Relaxed point defects in UZrC2 (R-3m)

Each is one defect in a periodic cell, named by the atoms that it adds and removes. Nearby atoms may have rearranged, and its site needn't be the most stable one. Unless it was free, the lattice is the bulk crystal's, which may come from another functional.

One interstitial H atom (C20HU10Zr10, net moment 4.3 μB), relaxed in r2SCAN with the lattice free:
41
Lattice="3.4108 -3.9397 -5.6904 6.8221 5.9093 0.0004 6.8215 -1.9687 5.6896" pbc="T T T"
C 10.239 0 -4.255
C 5.117 -2.957 -4.243
C 6.814 0.003 -4.248
Zr 3.41 -1.964 -2.828
Zr 6.824 -1.969 -2.839
Zr 5.105 0.983 -2.836
Zr 8.524 0.981 -2.843
Zr 11.942 0.98 -2.838
C 8.438 -0.931 -1.487
C 12.03 -0.929 -1.482
C 6.825 -3.944 -1.446
C 1.693 -0.998 -1.431
C 5.121 -0.991 -1.433
C 6.821 1.969 -1.44
C 10.232 1.975 -1.435
H 10.231 -1.968 -0.8
U 8.553 -2.945 0.009
U 11.913 -2.938 0.009
U 3.412 0.004 0.013
U 6.829 -0.007 -0.006
U 10.231 -0.028 0.004
U 13.644 0.002 -0.006
U 8.533 2.945 0.001
U 11.945 2.944 0.003
U 5.11 2.957 0.002
C 6.823 -1.982 1.442
C 5.13 0.991 1.439
C 8.523 0.994 1.447
C 15.348 0.979 1.448
C 10.243 3.939 1.435
C 10.233 -1.98 1.546
C 11.937 0.983 1.45
Zr 5.13 -0.987 2.846
Zr 6.827 1.966 2.84
Zr 10.233 1.968 2.85
Zr 13.645 1.963 2.845
Zr 8.53 -0.991 2.856
C 6.821 -0.11 4.213
C 11.95 2.953 4.244
C 10.239 0.003 4.263
U 6.821 -1.968 5.685

One interstitial O atom (C32OU16Zr16, net moment 0.5 μB), relaxed in r2SCAN with the lattice free:
65
Lattice="6.8502 3.9575 5.6844 0 -11.868 -0.003 13.7004 23.7361 0.0061" pbc="T T T"
U 3.395 -5.937 0
U 5.128 -2.942 0.002
U 6.852 5.937 0.011
U 8.575 8.926 0.005
U 10.308 17.799 0.006
C 13.702 21.759 1.118
C 3.418 -7.917 1.433
C 6.852 -1.962 1.431
C 5.137 0.991 1.447
C 8.566 0.991 1.447
C 6.852 3.96 1.427
C 5.151 6.913 1.426
C 8.552 6.913 1.426
C 10.285 15.819 1.439
C 13.702 15.833 1.44
C 3.43 -1.965 1.452
C 11.998 6.921 1.458
C 10.273 9.903 1.455
C 11.978 12.854 1.455
C 15.426 12.854 1.455
C 15.406 18.789 1.461
Zr 3.451 -3.968 2.843
Zr 5.154 -0.989 2.833
Zr 8.549 -0.989 2.833
Zr 3.429 1.989 2.835
Zr 6.852 1.981 2.832
Zr 10.274 1.989 2.835
Zr 5.138 4.942 2.828
Zr 8.565 4.942 2.828
Zr 6.852 7.916 2.832
Zr 10.252 7.9 2.846
Zr 11.983 16.806 2.84
Zr 15.42 16.806 2.84
Zr 11.972 10.891 2.855
Zr 13.702 13.866 2.852
Zr 13.702 19.762 2.858
Zr 15.431 22.759 2.858
O 13.702 9.889 3.508
C 5.166 -2.976 4.23
C 6.852 0.003 4.23
C 5.144 2.965 4.232
C 8.559 2.965 4.232
C 6.852 5.933 4.224
C 10.259 5.913 4.231
C 8.537 8.892 4.233
C 10.283 11.868 4.211
C 11.982 14.856 4.236
C 15.421 14.856 4.236
C 13.702 17.805 4.217
C 17.145 17.781 4.234
C 17.12 23.736 4.214
C 11.733 8.759 4.378
C 13.702 12.16 4.382
C 15.67 20.627 4.381
U 6.852 -1.98 5.671
U 8.584 0.979 5.656
U 6.852 3.975 5.657
U 10.274 3.959 5.675
U 13.702 3.978 5.677
U 8.556 6.913 5.683
U 11.975 6.906 5.684
U 17.13 15.827 5.678
U 15.429 18.774 5.687
U 18.848 18.781 5.686
U 18.819 24.715 5.662

One interstitial F atom (C32FU16Zr16, net moment 0.8 μB), relaxed in r2SCAN with the lattice free:
65
Lattice="6.8496 3.9577 5.693 0 -11.8654 -0.0054 13.6992 23.7308 0.0108" pbc="T T T"
U 1.709 -2.965 0.004
U 5.133 -2.964 0.004
U 3.408 0.015 0.01
U 5.129 2.998 0.012
U 8.573 2.998 0.012
U 8.569 8.902 0.009
U 10.294 11.88 0.016
U 11.992 20.766 0.015
U 6.851 0.013 0.055
C 13.701 15.829 1.089
C 5.149 -4.92 1.443
C 3.424 -1.965 1.439
C 6.851 3.978 1.441
C 8.553 6.946 1.449
C 10.278 9.901 1.444
C 13.701 9.891 1.446
C 3.435 -7.869 1.463
C 6.851 -1.963 1.453
C 5.14 1.004 1.456
C 8.562 1.004 1.456
C 10.267 3.996 1.469
C 11.96 6.923 1.469
C 12.006 12.849 1.475
C 15.395 12.849 1.475
C 15.441 18.788 1.474
Zr 3.436 -3.927 2.84
Zr 6.851 -3.937 2.84
Zr 5.137 -0.975 2.844
Zr 8.565 -0.975 2.844
Zr 6.851 1.992 2.849
Zr 5.158 4.961 2.843
Zr 8.544 4.961 2.843
Zr 11.895 5.01 2.843
Zr 10.266 7.938 2.845
Zr 11.982 10.874 2.848
Zr 13.7 13.747 2.844
Zr 15.506 16.875 2.848
Zr 3.445 1.982 2.859
Zr 10.257 1.982 2.859
Zr 13.7 7.934 2.864
Zr 15.419 22.739 2.853
F 13.7 15.83 3.431
C 5.142 -2.952 4.247
C 6.851 0.013 4.241
C 6.851 5.949 4.247
C 10.274 5.947 4.202
C 11.985 8.926 4.249
C 13.7 11.873 4.213
C 17.127 17.813 4.208
C 5.159 2.971 4.252
C 8.543 2.971 4.252
C 8.56 8.913 4.253
C 10.266 11.863 4.252
C 15.416 20.791 4.254
C 17.135 23.728 4.258
C 11.759 2.854 4.385
C 13.7 6.199 4.394
C 15.642 14.719 4.39
U 6.851 -1.945 5.668
U 6.851 3.959 5.682
U 8.586 6.922 5.67
U 10.283 9.907 5.685
U 13.7 9.917 5.693
U 17.118 9.907 5.685
U 18.815 18.788 5.675

One interstitial N atom (C32NU16Zr16, net moment 3.7 μB), relaxed in r2SCAN with the lattice free:
65
Lattice="6.8043 3.9461 5.6676 0 -11.9226 0.059 13.6085 23.8451 -0.118" pbc="T T T"
U 6.832 11.87 -0.054
U 10.281 17.884 -0.068
U 13.562 17.884 -0.068
U 3.403 -0.052 0.005
U 5.118 8.886 -0.03
C 11.922 7.511 1.135
C 13.667 21.898 1.344
C 3.426 -2.036 1.45
C 1.714 0.962 1.425
C 5.118 0.955 1.4
C 3.403 3.951 1.394
C 6.832 3.951 1.394
C 5.118 6.935 1.396
C 8.56 6.926 1.413
C 6.809 9.886 1.391
C 10.177 9.976 1.403
C 8.521 12.884 1.366
C 11.922 12.864 1.382
C 10.216 15.809 1.376
C 13.628 15.809 1.376
C 15.283 18.849 1.354
N 11.922 6.462 1.898
Zr 13.637 19.887 2.733
Zr 15.336 22.815 2.734
Zr 5.118 -1.015 2.84
Zr 3.403 1.967 2.79
Zr 6.832 1.967 2.79
Zr 5.118 4.948 2.793
Zr 8.509 4.905 2.82
Zr 6.819 7.92 2.804
Zr 10.207 7.964 2.792
Zr 8.507 10.892 2.793
Zr 11.922 10.923 2.783
Zr 10.205 13.828 2.773
Zr 13.639 13.828 2.773
Zr 11.922 16.622 2.836
Zr 15.335 16.827 2.761
Zr 3.416 -4.003 2.863
C 5.118 2.99 4.115
C 17.027 17.841 4.125
C 15.321 20.821 4.133
C 17.041 23.847 4.098
C 6.802 0.002 4.216
C 8.509 2.932 4.21
C 6.817 5.919 4.184
C 8.522 8.899 4.192
C 11.922 8.893 4.181
C 10.217 11.88 4.19
C 13.626 11.88 4.19
C 11.922 14.761 4.226
C 15.335 14.854 4.151
C 13.683 17.786 4.239
C 5.118 -3.013 4.257
C 10.161 5.863 4.298
U 18.726 24.994 5.432
U 8.502 6.907 5.633
U 11.922 6.901 5.643
U 10.197 9.889 5.631
U 13.646 9.889 5.631
U 15.342 12.873 5.613
U 17.021 15.862 5.597
U 15.342 18.83 5.574
U 18.726 18.8 5.585
U 8.502 0.95 5.672
U 6.823 3.939 5.656

One interstitial P atom (C32PU16Zr16, net moment 3.8 μB), relaxed in r2SCAN with the lattice free:
65
Lattice="6.888 3.898 5.7128 -6.8217 -7.8706 5.6847 13.654 7.8567 -22.7456" pbc="T T T"
Zr 11.953 6.859 -19.892
C 13.683 7.799 -18.489
U 10.273 5.91 -17.056
C 10.317 3.907 -15.628
C 15.337 6.89 -15.597
Zr 6.938 1.72 -14.228
Zr 8.798 4.949 -14.235
Zr 12.017 4.9 -14.202
Zr 17.049 7.907 -14.185
C 8.728 2.838 -12.755
C 10.303 5.906 -12.802
C 13.671 5.874 -12.774
U 5.168 1.019 -11.363
U 8.566 0.957 -11.344
U 10.299 3.915 -11.337
U 15.402 6.854 -11.308
U 6.942 3.885 -11.19
C 5.156 -0.967 -9.936
C 10.279 1.955 -9.896
C 12.021 4.863 -9.904
C 6.86 1.944 -9.837
C 8.591 4.905 -9.833
Zr 3.437 0.011 -8.534
Zr 6.847 -0.014 -8.499
Zr 8.585 2.932 -8.457
C 5.098 0.99 -7.091
C 8.564 0.979 -7.064
C 10.323 3.936 -7.081
U 5.146 -0.993 -5.653
U 6.843 1.948 -5.644
C 3.297 -0.011 -4.316
C 8.617 2.921 -4.243
C 10.32 5.877 -4.238
C 6.847 -0.014 -4.01
Zr 4.656 1.246 -3.01
Zr -1.695 -4.918 -2.81
Zr 0.011 -1.967 -2.806
Zr 3.443 -1.975 -2.833
P 6.551 0.157 -2.254
C 5.21 -0.904 -1.56
C 6.79 1.849 -1.603
C 0.024 -3.945 -1.378
C 1.74 -0.979 -1.418
C 8.546 4.851 -1.445
U 1.766 -2.961 0.022
U 0.011 -0.01 0
U 3.486 0.01 0.012
U 5.153 2.892 0.007
U 8.542 2.85 0.016
C -1.754 -4.828 1.366
C 0.029 -1.998 1.447
C 1.776 0.929 1.437
C 5.216 0.928 1.505
Zr 0.016 -3.948 2.834
Zr 1.754 -1.041 2.844
Zr 3.483 1.938 2.867
C -1.702 -2.968 4.248
C -3.532 -5.84 4.254
C 3.466 -0.036 4.264
C 5.189 2.934 4.269
U 0.016 -2.003 5.692
U 3.384 -1.977 5.65
U 5.179 0.979 5.714
C 0.03 -3.976 7.154
Zr 1.654 -2.962 8.551

One interstitial B atom (BC32U16Zr16, net moment 2.7 μB), relaxed in r2SCAN with the lattice free:
65
Lattice="-6.8594 3.8952 5.6919 -0.0713 -11.8223 0.0092 13.8786 23.7269 -0.0551" pbc="T T T"
U -0.036 -5.884 0.045
U 0.005 0.017 0.003
U 3.446 0.014 0.005
U 1.715 2.971 0.013
U 8.622 8.932 -0.025
U 10.353 11.889 -0.031
U 12.106 14.845 -0.04
U 10.463 17.819 0.004
U 12.167 20.744 -0.005
U 5.124 2.96 0.056
C 0.037 -1.906 1.396
C -1.72 0.954 1.445
C 1.732 1.011 1.442
C 0.006 3.927 1.441
C 1.871 6.908 1.385
C 5.21 6.921 1.423
C 3.552 9.898 1.428
C 6.926 9.906 1.415
C 8.657 12.873 1.408
C 6.929 15.784 1.428
C 10.362 15.795 1.395
C 8.674 18.763 1.399
C 10.422 21.734 1.383
C 3.441 3.957 1.474
C 5.206 12.864 1.468
C -1.685 -4.897 1.762
Zr 0.435 8.095 2.74
Zr -1.704 -1.004 2.829
Zr 0.006 1.96 2.845
Zr 1.743 4.949 2.824
Zr 3.571 7.921 2.824
Zr 6.893 7.93 2.819
Zr 1.848 10.907 2.834
Zr 5.238 10.881 2.831
Zr 8.629 10.896 2.807
Zr 6.943 13.831 2.831
Zr 5.244 16.774 2.829
Zr 8.654 16.787 2.812
Zr 10.257 19.752 2.808
Zr 10.445 25.643 2.786
Zr -1.777 4.784 2.854
Zr 3.509 13.819 2.852
B -1.446 -4.757 3.361
C -1.683 -3.212 4.079
C -0.139 6.083 4.066
C -3.402 -0.059 4.233
C 0.003 -0.007 4.23
C -1.723 2.896 4.236
C 1.717 2.985 4.237
C 3.455 5.932 4.238
C 3.52 11.869 4.248
C 8.665 14.815 4.207
C 6.952 17.773 4.209
C 5.295 20.723 4.22
C 8.674 20.744 4.212
C 7.038 23.703 4.215
C -3.605 -6.004 4.303
C 1.888 8.924 4.254
C 5.23 14.804 4.257
U -5.086 0.964 5.652
U -0.018 3.982 5.664
U 1.723 6.92 5.665
U -3.34 9.778 5.662
U 0.06 9.826 5.663
U -1.627 12.779 5.665
